Relaxed crystal structures

CoVO3 (Cc), relaxed in r2SCAN+U:
{"group": "Cc", "cell": {"a": 8.69, "b": 5.076, "c": 5.345, "beta": 122.49}, "sites": [["Co", "4a", 0, 0.2454, 0], ["V", "4a", 0.2101, 0.2477, 0.6405], ["O", "4a", 0.1367, 0.4346, 0.837], ["O", "4a", 0.2583, 0.0786, 0.3403], ["O", "4a", 0.4559, 0.3746, 0.8408]]}

VO (Fm-3m), relaxed in PBE+U:
{"group": "Fm-3m", "cell": {"a": 4.368}, "sites": [["V", "4a", 0, 0, 0], ["O", "4b", 0.5, 0.5, 0.5]]}

VO (R3m), relaxed in r2SCAN+U:
{"group": "R3m", "cell": {"a": 2.992, "c": 54.786}, "sites": [["V", "3a", 0, 0, 0.3577], ["V", "3a", 0, 0, 0.0714], ["V", "3a", 0, 0, 0.7851], ["V", "3a", 0, 0, 0.8326], ["V", "3a", 0, 0, 0.213], ["V", "3a", 0, 0, 0.2606], ["V", "3a", 0, 0, 0.3081], ["O", "3a", 0, 0, -0.0004], ["O", "3a", 0, 0, 0.7145], ["O", "3a", 0, 0, 0.4282], ["O", "3a", 0, 0, 0.1422], ["O", "3a", 0, 0, 0.5228], ["O", "3a", 0, 0, 0.9034], ["O", "3a", 0, 0, 0.6177]]}

VO (P3m1), relaxed in r2SCAN+U:
{"group": "P3m1", "cell": {"a": 3.119, "c": 24.146}, "sites": [["V", "1b", "1/3", "2/3", 0.0504], ["V", "1a", 0, 0, 0.1472], ["V", "1c", "2/3", "1/3", 0.245], ["V", "1b", "1/3", "2/3", 0.3418], ["V", "1b", "1/3", "2/3", 0.4465], ["V", "1c", "2/3", "1/3", 0.5434], ["V", "1a", 0, 0, 0.6403], ["V", "1a", 0, 0, 0.745], ["V", "1a", 0, 0, 0.8497], ["V", "1b", "1/3", "2/3", 0.9456], ["O", "1a", 0, 0, -0.002], ["O", "1c", "2/3", "1/3", 0.0986], ["O", "1b", "1/3", "2/3", 0.1961], ["O", "1a", 0, 0, 0.2936], ["O", "1c", "2/3", "1/3", 0.3942], ["O", "1a", 0, 0, 0.4947], ["O", "1b", "1/3", "2/3", 0.5921], ["O", "1c", "2/3", "1/3", 0.6929], ["O", "1b", "1/3", "2/3", 0.7971], ["O", "1c", "2/3", "1/3", 0.8976]]}

V3O4 (I41md), relaxed in r2SCAN+U:
{"group": "I4_1md", "cell": {"a": 5.903, "c": 8.662}, "sites": [["V", "4a", 0, 0, 0], ["V", "8b", 0, 0.2621, 0.6336], ["O", "8b", 0, 0.2506, 0.3929], ["O", "8b", 0, 0.267, 0.877]]}

AlV2O4 (I41md), relaxed in r2SCAN+U:
{"group": "I4_1md", "cell": {"a": 5.807, "c": 8.374}, "sites": [["Al", "4a", 0, 0, 0], ["V", "8b", 0, 0.2601, 0.6304], ["O", "8b", 0, 0.2572, 0.3796], ["O", "8b", 0, 0.255, 0.8813]]}

LiV3O4 (P21), relaxed in r2SCAN+U:
{"group": "P2_1", "cell": {"a": 2.941, "b": 10.126, "c": 5.072, "beta": 90.97}, "sites": [["Li", "2a", 0.0031, 0, 0.1608], ["V", "2a", 0.0059, 0.2418, 0.8376], ["V", "2a", 0.4941, 0.2351, 0.3246], ["V", "2a", 0.4982, 0.9884, 0.6629], ["O", "2a", 0.0002, 0.8623, 0.8403], ["O", "2a", 0.0064, 0.6186, 0.4953], ["O", "2a", 0.482, 0.855, 0.3376], ["O", "2a", 0.4951, 0.1183, 0.992]]}

LiV4O5 (Pm), relaxed in r2SCAN+U:
{"group": "Pm", "cell": {"a": 5.126, "b": 2.942, "c": 12.79, "beta": 97.52}, "sites": [["Li", "1a", 0.3647, 0, 0.0943], ["Li", "1a", 0.8206, 0, 0.4901], ["V", "1b", 0.8658, 0.5, 0.1034], ["V", "1a", 0.4239, 0, 0.2995], ["V", "1b", 0.9274, 0.5, 0.3044], ["V", "1b", 0.3294, 0.5, 0.5006], ["V", "1a", 0.8994, 0, 0.6951], ["V", "1b", 0.3958, 0.5, 0.702], ["V", "1a", 0.6259, 0, 0.9015], ["V", "1b", 0.1304, 0.5, 0.9076], ["O", "1a", -0.0098, 0, 0.0037], ["O", "1b", 0.5064, 0.5, -0.0005], ["O", "1a", 0.7355, 0, 0.2035], ["O", "1b", 0.2285, 0.5, 0.2048], ["O", "1a", 0.1275, 0, 0.4021], ["O", "1b", 0.617, 0.5, 0.3965], ["O", "1a", 0.5243, 0, 0.6012], ["O", "1b", 0.0334, 0.5, 0.6027], ["O", "1a", 0.2583, 0, 0.8027], ["O", "1b", 0.7675, 0.5, 0.8003]]}

GaV2O4 (I41md), relaxed in r2SCAN+U:
{"group": "I4_1md", "cell": {"a": 5.874, "c": 8.515}, "sites": [["Ga", "4a", 0, 0, 0], ["V", "8b", 0, 0.2613, 0.6317], ["O", "8b", 0, 0.252, 0.3857], ["O", "8b", 0, 0.2625, 0.8782]]}
